Relaxed crystal structures

SnTa3S6 (P63/mcm), relaxed in r2SCAN:
{"group": "P6_3/mcm", "cell": {"a": 5.791, "c": 14.581}, "sites": [["Sn", "2b", 0, 0, 0], ["Ta", "2a", 0, 0, 0.25], ["Ta", "4c", "1/3", "2/3", 0.25], ["S", "12k", 0.3351, 0, 0.1436]]}

SnTaSe2 (P63/mmc), relaxed in r2SCAN:
{"group": "P6_3/mmc", "cell": {"a": 3.44, "c": 18.436}, "sites": [["Sn", "2a", 0, 0, 0], ["Ta", "2c", "1/3", "2/3", 0.25], ["Se", "4e", 0, 0, 0.1602]]}

SnTaS3 (Pma2), relaxed in r2SCAN:
{"group": "Pma2", "cell": {"a": 6.465, "b": 12.249, "c": 5.828}, "sites": [["Ta", "2a", 0, 0, 0], ["Ta", "2c", 0.25, 0.0004, 0.5077], ["S", "4d", -0.0004, 0.1272, 0.3344], ["S", "2c", 0.25, 0.1282, 0.8354], ["S", "2c", 0.25, 0.8721, 0.8351], ["Sn", "2c", 0.25, 0.3877, 0.1167], ["Sn", "2c", 0.25, 0.6119, 0.556], ["S", "2c", 0.25, 0.4035, 0.5703], ["S", "2c", 0.25, 0.5958, 0.0995]]}

Pb2SnTaSe2 (P-6m2), relaxed in r2SCAN:
{"group": "P-6m2", "cell": {"a": 3.446, "c": 15.358}, "sites": [["Ta", "1c", "1/3", "2/3", 0], ["Se", "2g", 0, 0, 0.1078], ["Pb", "2g", 0, 0, 0.3105], ["Sn", "1d", "1/3", "2/3", 0.5]]}

Pb3TaSe2 (P-6m2), no spin, relaxed in r2SCAN:
{"group": "P-6m2", "cell": {"a": 3.456, "c": 15.532}, "sites": [["Ta", "1c", "1/3", "2/3", 0], ["Se", "2g", 0, 0, 0.1064], ["Pb", "2g", 0, 0, 0.3047], ["Pb", "1d", "1/3", "2/3", 0.5]]}

TaPb6SnSe2 (P-3m1), relaxed in r2SCAN:
{"group": "P-3m1", "cell": {"a": 3.48, "c": 53.676}, "sites": [["Pb", "1a", 0, 0, 0], ["Se", "2c", 0, 0, 0.0571], ["Ta", "2d", "1/3", "2/3", 0.0878], ["Se", "2c", 0, 0, 0.1184], ["Pb", "2c", 0, 0, 0.1764], ["Sn", "2d", "1/3", "2/3", 0.2294], ["Pb", "2d", "2/3", "1/3", 0.28], ["Pb", "2c", 0, 0, 0.3363], ["Pb", "2d", "1/3", "2/3", 0.3902], ["Pb", "2d", "2/3", "1/3", 0.4454], ["Pb", "1b", 0, 0, 0.5]]}

Pb3Ta2Se3 (P-6m2), no spin, relaxed in r2SCAN:
{"group": "P-6m2", "cell": {"a": 3.441, "c": 19.233}, "sites": [["Se", "1a", 0, 0, 0], ["Ta", "2h", "1/3", "2/3", 0.0899], ["Se", "2g", 0, 0, 0.176], ["Pb", "2g", 0, 0, 0.3496], ["Pb", "1d", "1/3", "2/3", 0.5]]}

Ta2Pb13Sn2Se3 (P-6m2), relaxed in r2SCAN:
{"group": "P-6m2", "cell": {"a": 3.48, "c": 53.806}, "sites": [["Se", "1a", 0, 0, 0], ["Ta", "2h", "1/3", "2/3", 0.0319], ["Se", "2g", 0, 0, 0.0624], ["Pb", "2g", 0, 0, 0.1263], ["Sn", "2h", "1/3", "2/3", 0.1764], ["Pb", "2i", "2/3", "1/3", 0.2272], ["Pb", "2g", 0, 0, 0.2834], ["Pb", "2h", "1/3", "2/3", 0.3367], ["Pb", "2i", "2/3", "1/3", 0.3916], ["Pb", "2g", 0, 0, 0.4452], ["Pb", "1d", "1/3", "2/3", 0.5]]}
